Relaxed point defects in CdAl4Sb4S (R3m)

Each is one defect in a periodic cell, named by the atoms that it adds and removes. Nearby atoms may have rearranged, and its site needn't be the most stable one. Unless it was free, the lattice is the bulk crystal's, which may come from another functional.

One interstitial H atom (Al28Cd7HS7Sb28, charge +1), loosely relaxed in r2SCAN:
71
Lattice="-10.8521 3.7593 0 -2.1704 11.2778 0 -2.1704 -1.2531 -17.5653" pbc="T T T"
Cd -4.335 2.528 -17.554
Cd -6.512 6.285 -17.552
Cd -13.027 10.048 -17.555
Cd -2.189 -1.241 -17.526
Cd -8.654 2.519 -17.512
Cd -10.85 6.304 -17.517
S -6.494 1.267 -16.656
S -13.019 5.033 -16.664
S -8.682 5.036 -16.659
S -4.342 5.037 -16.671
S -10.853 8.807 -16.664
S -6.522 8.791 -16.658
S -13.018 12.561 -16.675
Al -6.502 1.264 -14.382
Al -13.02 5.029 -14.387
Al -8.677 5.029 -14.382
Al -4.34 5.031 -14.397
Al -10.849 8.791 -14.392
Al -6.51 8.79 -14.383
Al -13.015 12.552 -14.401
Sb -4.337 0.023 -13.492
Sb -10.851 3.785 -13.502
Sb -6.508 3.781 -13.504
Sb -13.025 7.547 -13.511
Sb -8.684 7.545 -13.502
Sb -4.333 7.548 -13.518
Sb -10.853 11.301 -13.508
Al -10.86 3.771 -10.83
Al -6.498 3.77 -10.834
Al -13.037 7.547 -10.841
Al -4.314 7.548 -10.85
Al -8.678 7.551 -10.831
Al -10.851 11.277 -10.84
Al -6.507 11.295 -10.821
Sb -8.682 2.52 -9.963
Sb -10.863 6.298 -9.966
Sb -6.494 6.3 -9.982
Sb -4.339 2.53 -9.924
Sb -4.343 10.049 -9.921
Sb -13.021 10.05 -9.92
Sb -8.681 10.056 -9.923
Al -8.687 2.404 -7.299
Al -4.345 2.519 -7.253
Al -10.96 6.346 -7.303
Al -6.406 6.34 -7.324
Al -8.683 10.045 -7.252
Al -4.347 10.039 -7.25
Al -13.028 10.039 -7.242
Sb -8.686 5.043 -6.783
Sb -2.188 1.268 -6.333
Sb -4.339 5.022 -6.331
Sb -10.854 8.816 -6.332
Sb -6.524 8.806 -6.338
Sb -13.045 12.55 -6.33
Sb -8.676 12.552 -6.33
H -8.605 5.083 -5
Al -2.193 1.292 -3.655
Al -4.34 5.051 -3.652
Al -10.878 8.785 -3.652
Al -6.493 8.788 -3.658
Al -13.017 12.529 -3.652
Al -8.697 12.524 -3.651
Al -8.683 5.031 -3.228
Sb -2.188 3.79 -2.759
Sb -4.343 7.55 -2.756
Sb -10.862 11.293 -2.759
Sb -6.52 11.3 -2.774
Sb -10.915 3.759 -2.739
Sb -6.464 3.75 -2.724
Sb -8.686 7.609 -2.726
Cd -6.509 11.296 -0.004

One interstitial H atom (Al28Cd7HS7Sb28, charge -1), loosely relaxed in r2SCAN:
71
Lattice="-10.8521 3.7593 0 -2.1704 11.2778 0 -2.1704 -1.2531 -17.5653" pbc="T T T"
Cd -6.614 6.172 -17.563
Cd -8.666 2.456 -17.542
Cd -4.357 2.545 -17.547
Cd -10.851 6.289 -17.535
Cd -13.035 9.978 -17.532
Cd -4.391 10 -17.269
S -6.758 8.636 -16.792
S -6.497 1.245 -16.635
S -8.734 4.951 -16.624
S -4.383 5.026 -16.629
S -13.04 5.154 -16.643
S -10.884 8.763 -16.608
S -12.921 12.44 -16.637
H -4.707 9.828 -15.323
Al -6.095 9.009 -14.65
Al -6.51 1.272 -14.356
Al -13.019 5.025 -14.372
Al -4.305 4.986 -14.352
Al -12.976 12.501 -14.367
Al -8.671 5.084 -14.339
Al -10.747 8.744 -14.323
Sb -8.46 7.631 -13.558
Sb -10.841 3.765 -13.497
Sb -6.51 3.78 -13.465
Sb -12.965 7.533 -13.455
Sb -4.271 7.481 -13.45
Sb -10.815 11.274 -13.454
Sb -4.348 0.077 -13.439
Al -8.658 7.517 -10.895
Al -10.855 3.756 -10.824
Al -6.5 3.756 -10.786
Al -13.009 7.517 -10.786
Al -4.338 7.501 -10.785
Al -10.835 11.276 -10.786
Al -6.516 11.275 -10.78
Sb -8.687 2.518 -9.894
Sb -4.33 2.511 -9.876
Sb -10.824 6.274 -9.922
Sb -6.525 6.272 -9.886
Sb -13.012 10.035 -9.875
Sb -8.68 10.007 -9.893
Sb -4.338 10.026 -9.895
Al -8.693 2.514 -7.217
Al -4.33 2.494 -7.2
Al -10.847 6.259 -7.236
Al -6.529 6.257 -7.209
Al -13.019 10.039 -7.197
Al -8.685 10.015 -7.221
Al -4.337 10.023 -7.214
Sb -2.155 1.253 -6.287
Sb -8.7 5.016 -6.28
Sb -4.348 5.017 -6.332
Sb -10.858 8.771 -6.315
Sb -6.516 8.776 -6.32
Sb -8.697 12.537 -6.331
Sb -13.026 12.554 -6.274
Al -4.354 5.001 -3.659
Al -8.704 12.528 -3.651
Al -2.143 1.228 -3.586
Al -8.722 4.99 -3.582
Al -10.863 8.76 -3.633
Al -6.519 8.764 -3.638
Al -13.033 12.559 -3.576
Sb -6.521 3.761 -2.75
Sb -2.191 3.763 -2.752
Sb -4.356 7.503 -2.762
Sb -6.537 11.29 -2.776
Sb -8.689 7.523 -2.742
Sb -10.867 11.273 -2.742
Sb -10.86 3.762 -2.562
Cd -6.626 11.277 -0.01

One interstitial H atom (Al28Cd7HS7Sb28, atomic moments summing to 0.4 μB), loosely relaxed in r2SCAN:
71
Lattice="-10.8521 3.7593 0 -2.1704 11.2778 0 -2.1704 -1.2531 -17.5653" pbc="T T T"
Cd -8.629 2.516 -17.505
Cd -10.844 6.321 -17.501
Cd -4.367 10.03 -17.521
S -13.015 5.029 -16.654
S -4.35 5.04 -16.691
S -10.854 8.825 -16.655
S -13.01 12.567 -16.676
S -6.469 1.257 -16.64
S -8.681 5.035 -16.645
S -6.535 8.784 -16.644
Al -6.493 1.259 -14.37
Al -13.019 5.026 -14.382
Al -8.677 5.026 -14.372
Al -4.351 5.032 -14.42
Al -10.852 8.79 -14.389
Al -6.517 8.782 -14.373
Al -13.01 12.553 -14.406
Sb -4.33 0.017 -13.475
Sb -10.852 3.782 -13.487
Sb -6.505 3.778 -13.492
Sb -8.69 7.542 -13.483
Sb -4.325 7.547 -13.529
Sb -13.043 7.553 -13.532
Sb -10.851 11.292 -13.515
Al -13.05 7.564 -10.867
Al -4.303 7.557 -10.862
Al -10.841 11.26 -10.853
Al -10.845 3.781 -10.808
Al -6.501 3.772 -10.814
Al -8.675 7.538 -10.809
Al -6.501 11.298 -10.802
Sb -8.677 2.488 -9.974
Sb -10.894 6.322 -9.983
Sb -6.466 6.311 -9.988
Sb -4.334 2.535 -9.912
Sb -8.673 10.048 -9.912
Sb -13.02 10.054 -9.917
Sb -4.334 10.054 -9.911
Al -8.688 2.427 -7.315
Al -10.936 6.329 -7.325
Al -6.441 6.317 -7.332
Al -4.345 2.52 -7.235
Al -13.033 10.038 -7.23
Al -8.68 10.041 -7.233
Al -4.349 10.042 -7.234
Sb -8.697 5.026 -6.978
Sb -2.177 1.279 -6.331
Sb -4.353 5.029 -6.329
Sb -10.856 8.802 -6.331
Sb -6.521 8.785 -6.333
Sb -13.038 12.553 -6.334
Sb -8.684 12.554 -6.329
H -8.654 5.084 -4.938
Al -2.175 1.28 -3.647
Al -4.355 5.035 -3.645
Al -10.857 8.784 -3.645
Al -6.514 8.782 -3.648
Al -8.694 12.547 -3.644
Al -13.025 12.554 -3.649
Al -8.679 5.044 -3.309
Sb -2.181 3.792 -2.772
Sb -4.346 7.547 -2.769
Sb -10.867 11.302 -2.774
Sb -6.519 11.302 -2.781
Sb -10.903 3.767 -2.706
Sb -6.472 3.756 -2.689
Sb -8.688 7.606 -2.683
Cd -2.155 3.775 -0.004
Cd -4.354 7.542 -0.004
Cd -10.856 11.311 -0.007
Cd -6.508 11.296 -0.013

Be in place of one Al atom (Al63BeCd16S16Sb64, charge -1), relaxed in r2SCAN:
160
Lattice="-17.3633 0 0 -8.6817 -15.0371 0 -8.6817 5.0124 17.5653" pbc="T T T"
Cd -23.874 -11.27 0.012
Cd -19.534 -11.279 0.006
Cd -15.194 -11.282 0.007
Cd -10.851 -11.273 0.012
Cd -17.362 -7.52 0.006
Cd -13.011 -7.517 0.013
Cd -4.35 -7.512 0.013
Cd -15.184 -3.765 0.011
Cd -2.178 -3.762 0.011
Cd -13.015 -0.009 0.012
Cd -8.684 -0.015 0.014
Cd -4.352 -0.009 0.012
Cd 0 -0.002 0.001
Cd -8.681 -7.448 0.058
Cd -10.79 -3.801 0.058
Cd -6.577 -3.799 0.058
S -21.704 -12.534 0.915
S -17.365 -12.535 0.917
S -13.023 -12.534 0.916
S -8.681 -12.535 0.916
S -19.534 -8.772 0.916
S -15.191 -8.774 0.917
S -10.848 -8.775 0.919
S -6.513 -8.772 0.92
S -17.363 -5.013 0.915
S -13.023 -5.015 0.919
S -4.342 -5.009 0.919
S -15.196 -1.254 0.916
S -10.854 -1.261 0.92
S -6.513 -1.259 0.92
S -2.169 -1.252 0.916
S -8.683 -5.016 1.037
Be -8.684 -5.024 3.128
Al -26.041 -12.519 3.192
Al -21.697 -12.53 3.19
Al -17.364 -12.537 3.194
Al -13.027 -12.53 3.191
Al -19.533 -8.772 3.193
Al -15.191 -8.772 3.193
Al -23.876 -8.707 3.202
Al -10.846 -8.712 3.2
Al -21.76 -5.035 3.2
Al -17.363 -5.019 3.19
Al -12.966 -5.042 3.2
Al -19.541 -1.258 3.191
Al -15.18 -1.261 3.191
Al -10.798 -1.295 3.201
Al -6.563 -1.293 3.201
Sb -10.714 -6.189 4.019
Sb -6.649 -6.181 4.018
Sb -8.679 -2.675 4.02
Sb -23.872 -13.787 4.08
Sb -19.529 -13.804 4.078
Sb -15.195 -13.802 4.078
Sb -10.848 -13.785 4.08
Sb -21.711 -10.017 4.078
Sb -17.361 -10.029 4.089
Sb -13.012 -10.017 4.078
Sb -8.678 -10.011 4.075
Sb -19.547 -6.263 4.078
Sb -15.179 -6.264 4.08
Sb -17.36 -2.507 4.08
Sb -13.009 -2.517 4.076
Sb -4.349 -2.511 4.075
Al -23.881 -6.259 6.685
Al -10.842 -6.263 6.686
Al -8.678 -2.518 6.685
Al -26.042 -10.017 6.751
Al -21.7 -10.02 6.754
Al -17.361 -10.027 6.766
Al -13.02 -10.022 6.754
Al -19.535 -6.268 6.754
Al -15.188 -6.27 6.756
Al -21.709 -2.51 6.751
Al -17.361 -2.508 6.758
Al -13.013 -2.512 6.752
Al -10.845 1.249 6.754
Al -6.513 1.25 6.754
Al -19.531 1.254 6.758
Al -15.188 1.253 6.758
Sb -26.041 -7.508 7.644
Sb -21.717 -7.51 7.641
Sb -13.006 -7.513 7.643
Sb -23.88 -3.765 7.646
Sb -10.839 -3.767 7.644
Sb -8.678 -0.019 7.642
Sb -28.211 -11.277 7.659
Sb -23.872 -11.277 7.658
Sb -19.534 -11.282 7.659
Sb -15.186 -11.282 7.66
Sb -17.362 -7.518 7.66
Sb -19.533 -3.76 7.658
Sb -15.19 -3.761 7.659
Sb -21.701 -0.001 7.658
Sb -17.36 -0.001 7.66
Sb -13.019 -0.003 7.659
Al -28.213 -11.28 10.337
Al -23.873 -11.28 10.337
Al -19.535 -11.28 10.337
Al -15.19 -11.28 10.338
Al -26.045 -7.517 10.319
Al -21.708 -7.517 10.319
Al -17.364 -7.516 10.338
Al -13.019 -7.517 10.321
Al -23.874 -3.759 10.32
Al -19.532 -3.758 10.336
Al -15.194 -3.758 10.337
Al -10.851 -3.76 10.319
Al -21.701 0.001 10.336
Al -17.362 0 10.339
Al -13.024 0 10.337
Al -8.681 -0.005 10.32
Sb -28.214 -8.771 11.232
Sb -23.875 -8.771 11.231
Sb -19.537 -8.771 11.23
Sb -15.19 -8.771 11.23
Sb -26.044 -5.012 11.231
Sb -21.705 -5.014 11.231
Sb -17.363 -5.011 11.246
Sb -13.02 -5.013 11.232
Sb -23.874 -1.254 11.232
Sb -19.531 -1.253 11.244
Sb -15.193 -1.254 11.244
Sb -10.85 -1.255 11.231
Sb -21.7 2.504 11.246
Sb -17.361 2.505 11.245
Sb -13.023 2.504 11.246
Sb -8.68 2.501 11.231
Al -28.216 -8.772 13.912
Al -23.877 -8.772 13.912
Al -19.539 -8.769 13.912
Al -15.191 -8.768 13.912
Al -26.046 -5.011 13.911
Al -21.705 -5.01 13.912
Al -17.365 -5.002 13.929
Al -13.024 -5.009 13.913
Al -23.873 -1.252 13.912
Al -10.854 -1.251 13.912
Al -19.527 -1.249 13.928
Al -15.2 -1.247 13.927
Al -21.695 2.503 13.93
Al -17.363 2.498 13.928
Al -13.032 2.502 13.93
Al -8.682 2.505 13.912
Sb -30.387 -10.023 14.806
Sb -26.046 -10.025 14.805
Sb -21.705 -10.023 14.806
Sb -17.364 -10.023 14.795
Sb -28.216 -6.265 14.801
Sb -23.875 -6.265 14.802
Sb -19.535 -6.266 14.806
Sb -15.192 -6.265 14.807
Sb -26.044 -2.505 14.801
Sb -21.703 -2.506 14.805
Sb -17.362 -2.502 14.837
Sb -13.022 -2.504 14.805
Sb -23.875 1.254 14.806
Sb -19.529 1.251 14.838
Sb -15.196 1.251 14.838
Sb -10.85 1.254 14.806

One S vacancy (Al28Cd7S6Sb28), relaxed in HSE06+D3(BJ):
69
Lattice="8.5524 7.4066 0 -10.6905 3.7033 0 0 -2.4689 17.3319" pbc="T T T"
Cd -6.453 3.727 0.017
Cd 4.234 7.313 0.016
Cd -4.333 7.528 0.033
Cd 0.025 7.459 0.016
Cd 0.077 0.552 0.24
Cd 1.76 3.378 0.215
S 2.078 6.05 0.849
S -4.318 2.434 0.88
S -6.459 6.198 0.881
S -2.17 6.23 0.882
S 6.483 6.291 0.869
S -0.032 9.935 0.884
Al 0.147 2.374 2.745
Al -4.233 2.447 3.141
Al -2.11 6.143 3.141
Al 2.145 6.131 3.099
Al -6.39 6.154 3.132
Al 6.445 6.181 3.118
Al 0.049 9.865 3.135
Sb -2.01 1.276 3.931
Sb 0.029 4.805 3.909
Sb -8.534 4.925 4.029
Sb -4.254 4.92 4.03
Sb 4.308 4.933 4.007
Sb -2.106 8.624 4.019
Sb 2.178 8.597 4.015
Al -2.073 1.265 6.604
Al 0.019 4.875 6.582
Al 4.306 4.938 6.645
Al 2.145 1.234 6.665
Al -4.26 4.925 6.67
Al -2.124 8.623 6.657
Al 2.159 8.617 6.654
Sb -6.409 3.687 7.548
Sb 0.016 7.355 7.511
Sb 4.335 7.419 7.518
Sb 0.015 -0.012 7.558
Sb -2.112 3.708 7.578
Sb 2.164 3.704 7.551
Sb -4.266 7.393 7.578
Al 0.001 -0.007 10.197
Al -6.423 3.696 10.194
Al -2.117 3.727 10.232
Al 2.15 3.702 10.192
Al -4.289 7.385 10.224
Al -0.001 7.384 10.166
Al 4.307 7.41 10.17
Sb -8.559 2.447 11.083
Sb 4.254 2.445 11.139
Sb -4.267 2.472 11.074
Sb 0.018 2.463 11.101
Sb -2.133 6.2 11.15
Sb 2.155 6.18 11.064
Sb 6.422 6.159 11.108
Al -8.587 2.47 13.735
Al -4.291 2.478 13.714
Al 0.043 2.477 13.745
Al 2.137 6.188 13.707
Al 4.227 2.436 13.799
Al 6.43 6.121 13.753
Al -2.146 6.228 13.811
Sb -2.126 1.222 14.544
Sb -6.425 1.245 14.607
Sb -4.282 4.939 14.629
Sb 4.254 4.932 14.614
Sb 0.003 4.952 14.612
Sb 2.093 1.191 14.761
Sb -2.132 8.69 14.792
Cd -2.47 1.427 17.222

Sn in place of one Sb atom (Al64Cd16S16Sb63Sn, charge -1), relaxed in r2SCAN:
160
Lattice="-17.3633 0 0 -8.6817 -15.0371 0 -8.6817 5.0124 17.5653" pbc="T T T"
Cd -21.7 -15.029 0.005
Cd -23.871 -11.277 0.004
Cd -19.517 -11.266 0.014
Cd -15.214 -11.27 0.015
Cd -10.862 -11.28 0.004
Cd -17.364 -7.542 0.015
Cd -8.684 -7.518 -0.001
Cd -19.528 -3.769 0.005
Cd -15.193 -3.766 0.004
Cd -10.849 -3.758 0
Cd -6.51 -3.762 0
Cd -17.364 -0.002 0.002
Cd -4.345 0.001 0.004
S -17.367 -12.561 0.886
S -21.701 -12.526 0.912
S -13.031 -12.531 0.911
S -8.684 -12.531 0.909
S -19.561 -8.757 0.887
S -15.166 -8.759 0.887
S -10.848 -8.772 0.909
S -6.518 -8.77 0.909
S -17.36 -5.021 0.911
S -13.015 -5.009 0.908
S -8.681 -5.013 0.911
S -4.343 -5.011 0.91
S -15.191 -1.254 0.909
S -10.853 -1.257 0.909
S -6.511 -1.261 0.909
S -2.171 -1.257 0.91
Al -26.046 -12.534 3.184
Al -21.695 -12.523 3.19
Al -17.367 -12.475 3.18
Al -13.036 -12.527 3.189
Al -23.876 -8.778 3.185
Al -19.485 -8.803 3.181
Al -15.237 -8.801 3.178
Al -10.851 -8.778 3.185
Al -21.694 -5.01 3.187
Al -17.36 -5.029 3.189
Al -13.025 -5.009 3.185
Al -8.679 -5.012 3.186
Al -19.532 -1.254 3.185
Al -15.194 -1.254 3.184
Al -10.857 -1.249 3.186
Al -6.505 -1.249 3.186
Sb -23.871 -13.784 4.076
Sb -19.525 -13.79 4.068
Sb -15.207 -13.79 4.067
Sb -10.856 -13.783 4.076
Sb -21.705 -10.012 4.067
Sn -17.359 -10.024 4.066
Sb -13.02 -10.014 4.066
Sb -8.682 -10.028 4.08
Sb -19.541 -6.276 4.066
Sb -15.178 -6.275 4.066
Sb -10.85 -6.266 4.077
Sb -6.508 -6.267 4.078
Sb -17.362 -2.514 4.076
Sb -13.022 -2.506 4.08
Sb -8.68 -2.505 4.077
Sb -4.339 -2.507 4.08
Al -21.689 -10.031 6.742
Al -17.361 -10.025 6.689
Al -13.033 -10.031 6.741
Al -19.518 -6.275 6.742
Al -15.2 -6.275 6.742
Al -10.851 1.267 6.743
Al -6.512 1.267 6.742
Al -26.043 -10.028 6.756
Al -23.867 -6.267 6.754
Al -10.852 -6.268 6.754
Al -21.7 -2.506 6.755
Al -17.361 -2.51 6.752
Al -13.023 -2.505 6.755
Al -8.681 -2.502 6.753
Al -19.535 1.253 6.752
Al -15.19 1.254 6.752
Sb -28.218 -11.277 7.65
Sb -21.696 -7.522 7.648
Sb -13.022 -7.522 7.649
Sb -19.53 -3.767 7.65
Sb -17.362 -0.002 7.646
Sb -13.017 0.002 7.65
Sb -8.681 0.004 7.648
Sb -23.867 -11.276 7.65
Sb -19.521 -11.272 7.663
Sb -15.201 -11.272 7.662
Sb -26.041 -7.519 7.652
Sb -17.359 -7.532 7.663
Sb -23.874 -3.759 7.652
Sb -15.19 -3.767 7.65
Sb -10.85 -3.761 7.652
Sb -21.708 0.002 7.65
Al -28.216 -11.277 10.326
Al -23.871 -11.277 10.327
Al -19.538 -11.28 10.328
Al -15.187 -11.281 10.327
Al -26.044 -7.518 10.328
Al -21.701 -7.519 10.324
Al -17.361 -7.513 10.328
Al -13.023 -7.52 10.324
Al -23.875 -3.759 10.328
Al -19.533 -3.762 10.326
Al -15.193 -3.762 10.326
Al -10.851 -3.76 10.328
Al -21.706 0.001 10.326
Al -17.363 0 10.32
Al -13.021 0.001 10.326
Al -8.682 0.002 10.323
Sb -28.214 -8.771 11.228
Sb -23.872 -8.77 11.228
Sb -19.532 -8.772 11.231
Sb -15.191 -8.773 11.231
Sb -26.044 -5.013 11.23
Sb -21.704 -5.014 11.228
Sb -17.362 -5.01 11.236
Sb -13.021 -5.014 11.227
Sb -23.876 -1.254 11.227
Sb -19.533 -1.253 11.22
Sb -15.192 -1.254 11.22
Sb -10.85 -1.254 11.227
Sb -21.7 2.505 11.234
Sb -17.361 2.505 11.221
Sb -13.023 2.503 11.235
Sb -8.681 2.505 11.23
Al -28.215 -8.767 13.908
Al -23.876 -8.768 13.908
Al -19.536 -8.769 13.909
Al -15.193 -8.769 13.909
Al -26.046 -5.011 13.911
Al -21.709 -5.01 13.908
Al -17.365 -5.008 13.913
Al -13.021 -5.012 13.907
Al -23.878 -1.253 13.908
Al -15.196 -1.251 13.898
Al -10.852 -1.254 13.908
Al -19.533 -1.249 13.898
Al -21.703 2.508 13.912
Al -17.363 2.506 13.899
Al -13.024 2.506 13.913
Al -8.682 2.506 13.908
Sb -30.385 -10.022 14.799
Sb -26.045 -10.03 14.788
Sb -21.705 -10.024 14.799
Sb -17.364 -10.024 14.798
Sb -28.216 -6.264 14.801
Sb -23.875 -6.264 14.802
Sb -19.536 -6.263 14.799
Sb -15.193 -6.263 14.799
Sb -26.045 -2.505 14.802
Sb -21.699 -2.501 14.787
Sb -17.365 -2.501 14.796
Sb -13.029 -2.503 14.788
Sb -23.874 1.254 14.8
Sb -19.531 1.254 14.796
Sb -15.195 1.252 14.796
Sb -10.851 1.251 14.8
Cd -21.699 -2.504 17.558
Cd -13.028 -2.504 17.56
Cd -17.363 5.007 17.56

Sn in place of one Sb atom (Al64Cd16S16Sb63Sn, atomic moments summing to 0.5 μB), relaxed in r2SCAN:
160
Lattice="-17.3633 0 0 -8.6817 -15.0371 0 -8.6817 5.0124 17.5653" pbc="T T T"
Cd -23.872 -11.282 0.005
Cd -19.521 -11.275 0.009
Cd -15.207 -11.285 0.005
Cd -10.861 -11.289 0.004
Cd -8.687 -7.527 0.004
Cd -19.538 -3.767 0.007
Cd -15.196 -3.764 0.005
Cd -17.367 -0.006 0.004
Cd -13.02 0 0.006
Cd -4.347 -0.008 0.006
S -17.364 -12.566 0.884
S -21.699 -12.53 0.907
S -13.032 -12.539 0.911
S -8.684 -12.535 0.907
S -19.555 -8.757 0.884
S -15.181 -8.764 0.872
S -10.857 -8.78 0.905
S -6.516 -8.774 0.909
S -17.366 -5.017 0.907
S -13.022 -5.015 0.91
S -8.686 -5.021 0.911
S -4.35 -5.013 0.91
S -15.193 -1.255 0.908
S -10.855 -1.263 0.911
S -6.514 -1.268 0.91
S -2.174 -1.259 0.91
Al -15.237 -8.791 3.146
Al -26.045 -12.54 3.18
Al -21.685 -12.531 3.181
Al -17.333 -12.496 3.166
Al -13.038 -12.546 3.184
Al -23.868 -8.775 3.182
Al -19.483 -8.76 3.162
Al -10.863 -8.782 3.177
Al -21.7 -5.008 3.183
Al -17.37 -5.008 3.181
Al -13.034 -5.022 3.183
Al -8.685 -5.025 3.183
Al -19.538 -1.26 3.183
Al -15.191 -1.252 3.181
Al -10.849 -1.253 3.184
Al -6.507 -1.265 3.183
Sb -23.868 -13.782 4.079
Sb -19.515 -13.785 4.077
Sb -15.202 -13.815 4.076
Sb -10.856 -13.79 4.078
Sb -21.688 -10.027 4.075
Sn -17.389 -10.049 4.1
Sb -13.045 -10.037 4.08
Sb -8.686 -10.037 4.086
Sb -19.541 -6.262 4.077
Sb -15.214 -6.287 4.082
Sb -10.864 -6.279 4.084
Sb -6.509 -6.271 4.082
Sb -17.363 -2.502 4.083
Sb -13.026 -2.514 4.082
Sb -8.684 -2.52 4.078
Sb -4.345 -2.514 4.082
Al -21.683 -10.026 6.749
Al -17.36 -10.025 6.72
Al -10.841 1.262 6.749
Al -6.509 1.261 6.747
Al -26.044 -10.026 6.76
Al -13.042 -10.036 6.756
Al -23.867 -6.268 6.758
Al -19.521 -6.272 6.751
Al -15.203 -6.279 6.759
Al -10.855 -6.27 6.76
Al -21.7 -2.508 6.755
Al -17.363 -2.511 6.756
Al -13.019 -2.51 6.757
Al -8.677 -2.507 6.755
Al -19.537 1.249 6.752
Al -15.187 1.252 6.753
Sb -17.363 -0.004 7.65
Sb -28.22 -11.283 7.653
Sb -23.867 -11.28 7.652
Sb -19.527 -11.282 7.68
Sb -15.206 -11.286 7.682
Sb -26.042 -7.521 7.658
Sb -21.697 -7.522 7.659
Sb -17.367 -7.532 7.677
Sb -13.026 -7.529 7.657
Sb -23.871 -3.763 7.657
Sb -19.534 -3.767 7.657
Sb -15.193 -3.767 7.655
Sb -10.848 -3.763 7.657
Sb -21.708 -0.005 7.657
Sb -13.017 -0.002 7.656
Sb -8.677 -0.003 7.658
Al -28.22 -11.279 10.331
Al -23.872 -11.278 10.33
Al -19.539 -11.282 10.344
Al -15.187 -11.284 10.344
Al -26.045 -7.521 10.335
Al -21.701 -7.521 10.334
Al -17.364 -7.512 10.343
Al -13.027 -7.525 10.333
Al -23.873 -3.761 10.334
Al -19.531 -3.761 10.332
Al -15.194 -3.765 10.332
Al -10.852 -3.762 10.334
Al -21.703 0 10.332
Al -17.363 -0.002 10.324
Al -13.021 -0.001 10.333
Al -8.68 0.002 10.333
Sb -28.218 -8.775 11.233
Sb -23.873 -8.774 11.233
Sb -19.532 -8.775 11.242
Sb -15.197 -8.777 11.241
Sb -26.044 -5.016 11.232
Sb -21.702 -5.016 11.232
Sb -17.365 -5.01 11.245
Sb -13.023 -5.019 11.232
Sb -23.873 -1.255 11.232
Sb -19.532 -1.256 11.228
Sb -15.196 -1.258 11.226
Sb -10.851 -1.257 11.232
Sb -21.7 2.499 11.245
Sb -17.365 2.501 11.223
Sb -13.029 2.499 11.243
Sb -8.682 2.504 11.243
Al -28.216 -8.771 13.913
Al -23.878 -8.772 13.913
Al -19.539 -8.772 13.919
Al -15.193 -8.772 13.919
Al -26.048 -5.015 13.912
Al -21.708 -5.015 13.911
Al -17.366 -5.009 13.921
Al -13.023 -5.014 13.912
Al -23.877 -1.254 13.911
Al -19.534 -1.254 13.906
Al -15.197 -1.255 13.905
Al -10.856 -1.254 13.911
Al -21.703 2.505 13.921
Al -17.365 2.505 13.902
Al -13.028 2.504 13.92
Al -8.685 2.503 13.92
Sb -30.385 -10.025 14.805
Sb -26.047 -10.032 14.793
Sb -21.71 -10.027 14.805
Sb -17.366 -10.026 14.802
Sb -28.218 -6.267 14.803
Sb -23.876 -6.267 14.801
Sb -19.537 -6.265 14.803
Sb -15.195 -6.265 14.804
Sb -26.048 -2.507 14.793
Sb -21.703 -2.506 14.789
Sb -17.366 -2.504 14.804
Sb -13.03 -2.506 14.792
Sb -19.53 1.249 14.797
Sb -15.201 1.248 14.796
Sb -10.856 1.25 14.805
Sb -23.875 1.25 14.804
Cd -26.052 -2.513 17.561
Cd -21.697 -2.503 17.554
Cd -13.036 -2.502 17.558
Cd -19.534 1.248 17.563
Cd -15.199 1.245 17.563
Cd -17.364 4.991 17.559

One interstitial H atom (Al28Cd7HS7Sb28, charge +1), loosely relaxed in r2SCAN+rVV10:
71
Lattice="-10.8115 3.7452 0 -2.1623 11.2357 0 -2.1623 -1.2484 -17.5095" pbc="T T T"
Cd -2.165 -1.23 -17.49
Cd -8.647 2.516 -17.495
Cd -4.315 2.521 -17.508
Cd -10.825 6.251 -17.457
Cd -6.457 6.253 -17.464
Cd -12.963 10.009 -17.492
Cd -8.644 10.026 -17.457
S -6.479 1.285 -16.62
S -12.979 5.011 -16.609
S -8.64 5.02 -16.63
S -4.304 5.01 -16.609
S -10.803 8.758 -16.617
S -6.485 8.758 -16.614
S -12.974 12.508 -16.628
Al -6.48 1.267 -14.352
Al -8.641 5.01 -14.36
Al -12.975 12.5 -14.36
Al -12.97 5.008 -14.339
Al -4.313 5.003 -14.338
Al -10.806 8.756 -14.345
Al -6.482 8.752 -14.341
Sb -4.322 0.024 -13.46
Sb -10.8 3.769 -13.473
Sb -6.483 3.768 -13.466
Sb -12.962 7.512 -13.455
Sb -8.645 7.512 -13.462
Sb -4.319 7.511 -13.462
Sb -10.811 11.268 -13.478
Al -6.489 3.747 -10.804
Al -10.79 3.775 -10.813
Al -12.972 7.511 -10.79
Al -8.661 7.504 -10.798
Al -4.315 7.501 -10.797
Al -10.835 11.272 -10.818
Al -6.486 11.269 -10.798
Sb -8.65 2.526 -9.885
Sb -4.323 2.53 -9.891
Sb -10.816 6.269 -9.891
Sb -6.488 6.259 -9.927
Sb -12.97 10.013 -9.891
Sb -8.669 10.027 -9.95
Sb -4.308 10.022 -9.941
Al -6.497 6.145 -7.269
Al -8.764 10.071 -7.299
Al -4.225 10.069 -7.288
Al -8.659 2.514 -7.215
Al -4.331 2.518 -7.228
Al -10.82 6.264 -7.227
Al -12.98 10.003 -7.228
Sb -6.497 8.778 -6.761
Sb -2.173 1.291 -6.31
Sb -8.673 5.017 -6.306
Sb -4.318 5.017 -6.309
Sb -10.826 8.761 -6.31
Sb -12.974 12.497 -6.308
Sb -8.651 12.525 -6.309
H -6.53 8.858 -4.982
Al -2.137 1.268 -3.64
Al -8.637 4.988 -3.636
Al -4.333 4.982 -3.639
Al -10.824 8.777 -3.64
Al -12.965 12.522 -3.639
Al -8.67 12.493 -3.638
Al -6.486 8.754 -3.213
Sb -2.158 3.773 -2.758
Sb -10.806 3.775 -2.74
Sb -6.485 3.759 -2.745
Sb -8.704 7.483 -2.717
Sb -4.269 7.48 -2.723
Sb -10.82 11.265 -2.742
Sb -6.481 11.326 -2.714
